Relaxed structures from a DFT study of the aqueous equilibrium [Cu(H2O)6]²⁺ + S2O3²⁻ ⇌ [Cu(S2O3)(H2O)3] + 3 H2O; ligand, in any protonation state: thiosulfate

They can include metastable forms and fragments. Learned potentials proposed many of the starting structures.

A dissolved species (1 Cu, 8 H, 7 O and 2 S atoms, doublet), relaxed in B3LYP-D4 in a continuum of water:
18
pbc="F F F"
Cu 0.068 -0.652 -0.586
S -0.488 -1.575 1.472
S -0.056 0.011 2.759
O -0.878 1.165 2.348
O -0.388 -0.467 4.099
O 1.387 0.312 2.61
O -0.916 1.387 -0.391
O -1.538 -1.62 -1.408
O 0.722 -0.358 -2.525
O 1.909 -0.063 0.032
H -0.332 2.099 -0.694
H -0.955 1.485 0.589
H -1.782 -1.306 -2.296
H -2.347 -1.544 -0.875
H 0.054 -0.006 -3.136
H 1.489 0.233 -2.614
H 2.185 0.766 -0.394
H 1.867 0.135 1.008

A dissolved species (1 Cu, 10 H, 8 O and 2 S atoms, doublet), relaxed in B3LYP-D4 in a continuum of water:
21
pbc="F F F"
Cu -0.204 0.427 -0.229
S 2.074 -0.064 -0.215
S 2.11 -2.056 0.39
O 1.306 -2.827 -0.589
O 3.518 -2.448 0.379
O 1.512 -2.142 1.738
O -2.226 0.935 -0.272
O -0.155 1.738 -2.223
O 0.18 2.197 0.798
O -0.694 -1.231 -1.331
O -0.82 -0.688 1.785
H -2.395 1.807 -0.665
H -2.629 0.963 0.611
H 0.541 2.413 -2.191
H 0.085 1.178 -2.978
H -0.618 2.531 1.242
H 0.84 2.088 1.503
H -1.559 -1.575 -1.057
H -0.035 -1.949 -1.131
H -0.808 -0.052 2.516
H -0.021 -1.248 1.92

A dissolved species (1 Cu, 6 H, 6 O and 2 S atoms, doublet), relaxed in B3LYP-D4 in a continuum of water:
15
pbc="F F F"
Cu -0.465 0.097 0.068
S -0.688 -2 1.045
S 0.099 -2.499 -0.803
O -0.826 -3.339 -1.553
O 1.43 -3.077 -0.664
O 0.175 -1.104 -1.407
O 1.599 0.874 0.671
O -0.758 1.646 -1.263
O -1.436 1.179 1.486
H 1.881 0.489 1.517
H 2.266 0.572 0.034
H -0.213 1.569 -2.064
H -0.57 2.53 -0.908
H -1.248 0.929 2.407
H -1.247 2.132 1.436

A dissolved species (1 Cu, 4 H, 5 O and 2 S atoms, doublet), relaxed in B3LYP-D4 in a continuum of water:
12
pbc="F F F"
Cu 0.107 -0.276 -0.176
S 0.979 1.563 -1.247
S 0.321 2.405 0.531
O -0.253 1.138 1.162
O 1.439 2.911 1.313
O -0.727 3.385 0.293
O -0.599 -1.707 1.07
O 0.533 -1.656 -1.559
H -1.131 -1.363 1.808
H -1.123 -2.422 0.671
H 0.298 -1.44 -2.478
H 0.157 -2.537 -1.389

A dissolved species with 12 outer waters (1 Cu, 30 H, 18 O and 2 S atoms, doublet), relaxed in B3LYP-D4 in a continuum of water:
51
pbc="F F F"
Cu -1.149 0.168 0.353
S -2.008 -1.799 1.32
S -0.476 -2.536 0.16
O -0.954 -3.569 -0.752
O 0.642 -2.993 0.996
O -0.098 -1.284 -0.59
O 0.747 0.905 1.332
O -1.008 1.425 -1.272
O -2.432 1.421 1.241
H 1.031 0.227 1.998
H 1.463 0.876 0.64
H -0.191 1.305 -1.836
H -1.05 2.365 -0.982
H -2.244 1.509 2.214
H -2.27 2.327 0.88
O 1.484 -1.088 3.04
H 0.707 -1.009 3.643
H 1.251 -1.824 2.442
O 1.127 0.94 -2.772
H 1.364 1.585 -3.455
H 0.989 0.066 -3.247
O 3.069 -2.085 -0.15
H 3.864 -2.401 0.306
H 2.312 -2.436 0.364
O 0.202 3.301 2.37
H 0.537 2.439 1.997
H 0.98 3.785 2.684
O 0.769 -1.415 -3.951
H 1.4 -2.028 -3.504
H -0.13 -1.755 -3.722
O -1.393 3.716 0.18
H -1.783 4.591 0.038
H -0.765 3.799 0.938
O -1.63 1.841 3.784
H -0.943 2.483 3.48
H -2.207 2.328 4.392
O -0.913 -0.778 4.395
H -1.338 -1.243 3.651
H -1.141 0.168 4.24
O -1.756 -2.328 -3.264
H -1.576 -2.788 -2.423
H -2.231 -1.501 -3.011
O 2.7 0.672 -0.514
H 2.216 0.753 -1.367
H 2.883 -0.288 -0.411
O 2.542 -3.103 -2.673
H 3.376 -3.21 -3.155
H 2.798 -2.751 -1.789
O -3.039 0.052 -2.614
H -3.356 0.512 -3.406
H -2.372 0.654 -2.217

A dissolved species with 12 outer waters (1 Cu, 34 H, 20 O and 2 S atoms, doublet), relaxed in B3LYP-D4 in a continuum of water:
57
pbc="F F F"
Cu -0.552 0.783 -0.341
S 1.478 -0.42 -0.341
S 0.918 -2.37 -0.715
O 0.264 -2.409 -2.042
O 2.155 -3.156 -0.681
O -0.041 -2.811 0.327
O -2.328 1.823 -0.288
O 0.325 2.358 -2.01
O 0.189 1.998 1.149
O -1.388 -0.235 -1.894
O -1.678 -0.675 1.263
H -2.342 2.531 -0.985
H -2.454 2.271 0.578
H 1.014 2.861 -1.521
H 0.787 1.909 -2.761
H -0.574 2.491 1.541
H 0.603 1.547 1.935
H -2.242 -0.627 -1.557
H -0.841 -1.016 -2.138
H -1.653 -0.34 2.188
H -1.115 -1.47 1.223
O 0.846 -3.427 2.897
H 0.476 -3.276 2
H 0.1 -3.292 3.501
O 2.52 -1.234 2.719
H 1.956 -2.031 2.873
H 2.368 -1.024 1.775
O -1.565 0.571 3.717
H -0.583 0.661 3.798
H -1.883 0.215 4.559
O -2.056 3.544 -2.342
H -1.115 3.228 -2.336
H -2.014 4.487 -2.123
O 4.124 -2.42 -2.583
H 4.666 -1.714 -2.198
H 3.52 -2.694 -1.86
O -2.161 2.801 2.265
H -2.097 2.08 2.937
H -2.394 3.613 2.739
O 1.108 0.918 3.439
H 1.634 1.518 3.988
H 1.671 0.109 3.282
O 1.519 1.179 -4.164
H 1.723 0.208 -4.136
H 2.358 1.607 -4.389
O 1.963 -1.513 -4.131
H 2.813 -1.759 -3.698
H 1.292 -1.842 -3.497
O 2.058 3.55 -0.194
H 1.941 4.499 -0.039
H 1.437 3.108 0.428
O -3.516 -1.341 -0.675
H -3.275 -2.296 -0.723
H -3.078 -1.051 0.156
O -2.453 -3.915 -0.655
H -2.828 -4.501 0.021
H -1.598 -3.612 -0.28
